Relaxed crystal structures

LaWO4Cl (Pnma), relaxed in r2SCAN+rVV10:
{"group": "Pnma", "cell": {"a": 19.109, "b": 5.751, "c": 4.007}, "sites": [["La", "4c", 0.1014, 0.25, 0.2478], ["W", "4c", 0.3188, 0.25, 0.182], ["O", "4c", 0.2276, 0.25, 0.259], ["O", "4c", 0.3226, 0.25, 0.7393], ["O", "8d", 0.1335, 0.0182, 0.7521], ["Cl", "4c", 0.4831, 0.25, 0.7519]]}

WO2Cl2 (Cc), relaxed in r2SCAN+rVV10:
{"group": "Cc", "cell": {"a": 14.493, "b": 3.868, "c": 7.621, "beta": 105.17}, "sites": [["W", "4a", 0, 0.0569, 0.024], ["O", "4a", 0, 0.5087, 0.0073], ["O", "4a", 0, 0.0074, 0.2548], ["Cl", "4a", 0.1618, 0.9859, 0.0706], ["Cl", "4a", 0.8382, 0.9858, 0.9095]]}

WO3 (Pnma), relaxed in r2SCAN+rVV10:
{"group": "Pbnm", "cell": {"a": 3.78, "b": 13.907, "c": 3.727}, "sites": [["W", "4c", 0.0355, 0.106, 0.25], ["O", "4c", 0.4981, 0.4314, 0.25], ["O", "4c", 0.5124, 0.0858, 0.25], ["O", "4c", 0.02, 0.2269, 0.25]]}

WMoO6 (Pmn21), relaxed in r2SCAN+rVV10:
{"group": "Pmn2_1", "cell": {"a": 3.703, "b": 13.85, "c": 3.834}, "sites": [["W", "2a", 0, 0.8556, 0.055], ["O", "2a", 0, 0.8371, 0.5209], ["O", "2a", 0, 0.9771, 0.0309], ["O", "2a", 0, 0.1824, 0.5021], ["Mo", "2a", 0, 0.3553, 0.4373], ["O", "2a", 0, 0.3373, 0.9847], ["O", "2a", 0, 0.4753, 0.4724], ["O", "2a", 0, 0.6829, 0.0051]]}

WMoO6 (Pmn21), relaxed in r2SCAN:
{"group": "Pmn2_1", "cell": {"a": 3.699, "b": 14.579, "c": 3.843}, "sites": [["W", "2a", 0, 0.8518, 0.056], ["O", "2a", 0, 0.8345, 0.5212], ["O", "2a", 0, 0.967, 0.0319], ["O", "2a", 0, 0.1848, 0.5032], ["Mo", "2a", 0, 0.351, 0.4391], ["O", "2a", 0, 0.3343, 0.9873], ["O", "2a", 0, 0.465, 0.4742], ["O", "2a", 0, 0.6858, 0.0065]]}

WO3 (P63cm), relaxed in r2SCAN+rVV10:
{"group": "P6_3cm", "cell": {"a": 7.373, "c": 7.644}, "sites": [["W", "6c", 0.4704, 0, 0.272], ["O", "6c", 0.497, 0, 0.5036], ["O", "12d", 0.4247, 0.217, 0.2502]]}

WMoO6 (P21/m), no spin, relaxed in r2SCAN+rVV10:
{"group": "P2_1/m", "cell": {"a": 3.745, "b": 3.714, "c": 15.594, "beta": 96.53}, "sites": [["Mo", "2e", 0.0722, 0.25, 0.095], ["O", "2e", 0.0292, 0.75, 0.061], ["O", "2e", 0.5442, 0.25, 0.077], ["O", "2e", 0.1099, 0.25, 0.2031], ["W", "2e", 0.188, 0.25, 0.369], ["O", "2e", 0.1744, 0.75, 0.3412], ["O", "2e", 0.6757, 0.25, 0.3436], ["O", "2e", 0.2393, 0.25, 0.4774]]}

WMoO6 (P21), relaxed in r2SCAN+rVV10:
{"group": "P2_1", "cell": {"a": 5.25, "b": 5.059, "c": 7.651, "beta": 92.61}, "sites": [["W", "2a", 0.2547, 0.236, 0.0406], ["O", "2a", 0.2539, 0.338, 0.2579], ["O", "2a", 0.0387, 0.9528, 0.0455], ["O", "2a", 0.5482, 0.038, 0.0453], ["Mo", "2a", 0.2597, 0.269, 0.5442], ["O", "2a", 0.2518, 0.1484, 0.756], ["O", "2a", 0.0459, 0.5385, 0.5475], ["O", "2a", 0.5552, 0.443, 0.5484]]}

CrWO6 (P21), relaxed in r2SCAN+rVV10:
{"group": "P2_1", "cell": {"a": 5.511, "b": 5.424, "c": 6.81, "beta": 91.5}, "sites": [["W", "2a", 0.2515, 0.236, 0.0092], ["O", "2a", 0.2439, 0.3566, 0.2657], ["O", "2a", 0.0216, 1.012, 0.0314], ["O", "2a", 0.513, 0.0448, 0.0302], ["Cr", "2a", 0.2792, 0.4199, 0.5184], ["O", "2a", 0.2321, 0.2444, 0.7289], ["O", "2a", 0.1203, 0.6561, 0.5482], ["O", "2a", 0.5507, 0.5085, 0.5405]]}

CrW3O12 (P1), no spin, relaxed in r2SCAN+rVV10:
{"group": "P1", "cell": {"a": 5.205, "b": 5.04, "c": 7.476, "alpha": 90.33, "beta": 92.65, "gamma": 90.01}, "sites": [["W", "1a", 0.255, 0.238, 0.038], ["W", "1a", 0.7454, 0.7298, 0.9635], ["W", "1a", 0.7389, 0.7893, 0.4604], ["Cr", "1a", 0.2606, 0.288, 0.54], ["O", "1a", 0.2514, 0.3456, 0.2572], ["O", "1a", 0.7504, 0.8303, 0.7359], ["O", "1a", 0.0498, 0.9439, 0.0388], ["O", "1a", 0.9527, 0.4393, 0.9468], ["O", "1a", 0.5553, 0.0472, 0.0376], ["O", "1a", 0.4423, 0.5441, 0.9467], ["O", "1a", 0.2544, 0.1573, 0.7355], ["O", "1a", 0.7474, 0.6533, 0.2381], ["O", "1a", 0.0524, 0.5309, 0.5445], ["O", "1a", 0.961, 0.05, 0.45], ["O", "1a", 0.5387, 0.4469, 0.544], ["O", "1a", 0.4438, 0.9629, 0.4469]]}

WO3 (I-42d), relaxed in r2SCAN+rVV10:
{"group": "I-42d", "cell": {"a": 7.171, "c": 10.411}, "sites": [["W", "8d", 0.0386, 0.25, 0.125], ["O", "8c", 0, 0, 0.1788], ["O", "16e", 0.1955, 0.1783, 0.0007]]}

WMoO6 (P-1), relaxed in r2SCAN+rVV10:
{"group": "P-1", "cell": {"a": 5.33, "b": 5.331, "c": 7.123, "alpha": 99.75, "beta": 99.72, "gamma": 87.97}, "sites": [["Mo", "2i", 0.9514, 0.2006, 0.2125], ["W", "2i", 0.4507, 0.7011, 0.2096], ["O", "2i", 0.6531, 0.4039, 0.1325], ["O", "2i", 0.1542, 0.9036, 0.137], ["O", "2i", 0.1711, 0.4216, 0.1752], ["O", "2i", 0.6734, 0.9234, 0.174], ["O", "2i", 0.9868, 0.2401, 0.4521], ["O", "2i", 0.4913, 0.7379, 0.453]]}
